Relaxed structures: P-3m1 HfTe2(0001) on Pm-3m ZrRu(111)

4 cells of HfTe2(0001) on 3 of ZrRu(111), with [2-1-10] along [1-21]; the film is strained by +0.5% and +0.5% in the plane and −0.4% along its normal. The learned potential PET-MAD placed the film on the substrate, for up to three pairs of terminations. DFT then relaxed up to 6 Å on each side of the interface, with the rest of the substrate held and the rest of the film rigid, and the same atoms of each slab alone.

The interface (8 Hf, 21 Ru, 16 Te and 21 Zr atoms), relaxed in r2SCAN+rVV10:
66
Lattice="0 7.9709 0 -6.903 -3.9854 0 0 0 38.4" pbc="T T F"
Zr -4.601 2.656 7.23
Zr 0.001 2.656 7.23
Zr -2.3 6.641 7.23
Ru -2.303 1.324 8.176
Ru -4.604 5.309 8.176
Ru -0.002 5.309 8.176
Zr -4.603 -0.002 8.924
Zr -2.302 3.983 8.924
Zr -0.001 7.969 8.924
Ru -4.604 2.654 9.898
Ru -0.002 2.654 9.898
Ru -2.303 6.64 9.898
Zr -4.603 -2.658 10.853
Zr -2.302 1.328 10.853
Zr -0.001 5.313 10.853
Ru -4.603 -0.002 11.798
Ru -2.302 3.984 11.798
Ru -0.001 7.969 11.798
Zr -2.301 -1.329 12.75
Zr -4.602 2.657 12.75
Zr 0 2.657 12.75
Ru -4.602 -2.657 13.689
Ru -2.301 1.328 13.689
Ru 0 5.314 13.689
Zr -4.596 -0.003 14.643
Zr -6.897 3.983 14.657
Zr -2.3 3.983 14.659
Ru -2.293 6.635 15.55
Ru -6.896 -1.33 15.554
Ru -4.587 2.652 15.55
Zr -6.892 1.327 16.511
Zr -2.285 1.317 16.52
Zr -4.605 5.311 16.523
Ru -4.589 -0.009 17.308
Ru -6.887 3.98 17.362
Ru -2.292 3.991 17.36
Zr -6.891 -1.321 18.473
Zr -4.566 2.641 18.451
Zr -2.3 6.624 18.477
Ru -4.644 -2.387 19.145
Ru -6.646 1.23 19.112
Ru -2.499 1.15 19.133
Te -4.575 0.014 20.531
Te -1.178 2.145 21.195
Te -4.502 3.893 21.169
Te -1.258 5.894 21.182
Hf -5.668 -2.009 22.716
Hf -2.4 0.069 22.712
Hf -5.813 1.95 22.794
Hf -2.344 3.991 23.078
Te -0.017 0.029 24.424
Te -3.483 -1.871 24.57
Te -6.835 -0.028 24.55
Te -3.524 1.93 24.592
Te -4.608 0.032 27.808
Te -1.156 2.025 27.808
Te -4.608 4.017 27.808
Te -1.156 6.01 27.808
Hf -5.759 -1.97 29.545
Hf -2.307 0.022 29.545
Hf -5.759 2.015 29.545
Hf -2.307 4.008 29.545
Te -3.46 -1.964 31.288
Te -0.008 0.029 31.288
Te -3.46 2.022 31.288
Te -0.008 4.015 31.288

The strained slab of P-3m1 HfTe2(0001) alone (8 Hf and 16 Te atoms), relaxed in r2SCAN+rVV10:
24
Lattice="0 7.9709 0 -6.903 -3.9854 0 0 0 24" pbc="T T F"
Te -4.604 0.011 6.866
Te -1.153 2.004 6.865
Te -4.603 3.996 6.865
Te -1.153 5.989 6.866
Hf -5.746 -1.988 8.609
Hf -2.297 0.011 8.609
Hf -5.753 1.998 8.61
Hf -2.298 3.992 8.609
Te -3.454 -1.981 10.347
Te -0.002 0.011 10.348
Te -3.454 2.003 10.347
Te -0.001 3.994 10.347
Te -4.596 0.012 13.655
Te -1.144 2.005 13.655
Te -4.596 3.998 13.655
Te -1.144 5.991 13.655
Hf -5.747 -1.99 15.391
Hf -2.295 0.003 15.391
Hf -5.747 1.995 15.391
Hf -2.295 3.988 15.391
Te -6.899 -3.976 17.135
Te -3.448 -1.983 17.135
Te -6.899 0.009 17.135
Te -3.448 2.002 17.135

The interface (8 Hf, 21 Ru, 16 Te and 21 Zr atoms), relaxed in r2SCAN+rVV10:
66
Lattice="0 7.9709 0 -6.903 -3.9854 0 0 0 38.4" pbc="T T F"
Ru -2.303 1.32 7.224
Ru -4.604 5.306 7.224
Ru -0.002 5.306 7.224
Zr -4.601 -0.007 7.788
Zr -6.902 3.979 7.788
Zr -2.3 3.979 7.788
Ru -4.603 2.655 8.81
Ru -0.001 2.655 8.81
Ru -2.302 6.64 8.81
Zr -2.3 1.326 9.685
Zr -4.601 5.312 9.685
Zr 0.001 5.312 9.685
Ru -4.603 -0.002 10.623
Ru -2.302 3.983 10.623
Ru -0.001 7.969 10.623
Zr -6.902 -1.329 11.556
Zr -2.3 -1.329 11.556
Zr -4.601 2.657 11.556
Ru -4.602 -2.657 12.518
Ru -2.301 1.328 12.518
Ru 0 5.314 12.518
Zr -4.602 0 13.457
Zr 0 0 13.457
Zr -2.301 3.985 13.457
Ru -6.902 -1.331 14.334
Ru -2.299 -1.326 14.404
Ru -4.605 2.653 14.413
Zr -2.341 1.304 15.335
Zr -6.891 1.373 15.331
Zr -4.562 5.284 15.332
Ru -4.59 -0.002 16.278
Ru -6.898 3.974 16.28
Ru -2.295 3.986 16.28
Zr -6.887 -1.335 16.981
Zr -4.602 2.646 17.349
Zr -2.291 6.634 17.301
Ru -6.885 1.308 18.072
Ru -2.293 1.333 18.056
Ru -4.613 5.302 18.063
Zr -4.96 -0.306 19.138
Zr -0.077 0.471 19.128
Zr -1.857 3.784 19.122
Te -6.861 2.232 20.862
Te -3.776 4.85 20.907
Te -3.128 0.902 20.953
Te -0.012 2.646 21.246
Hf -4.438 -1.113 22.79
Hf -1.044 0.305 22.771
Hf -4.657 2.675 22.822
Hf -1.299 4.791 22.852
Te -5.68 -3.232 24.446
Te -2.271 2.58 24.355
Te -5.815 0.725 24.494
Te -2.349 -1.305 24.689
Te -3.462 0.706 27.766
Te -0.01 2.699 27.766
Te -3.462 4.692 27.766
Te -0.01 6.685 27.766
Hf -4.613 -1.296 29.503
Hf -1.162 0.697 29.503
Hf -4.613 2.69 29.503
Hf -1.162 4.682 29.503
Te -5.765 -3.282 31.246
Te -2.314 -1.289 31.246
Te -5.765 0.703 31.246
Te -2.314 2.696 31.246
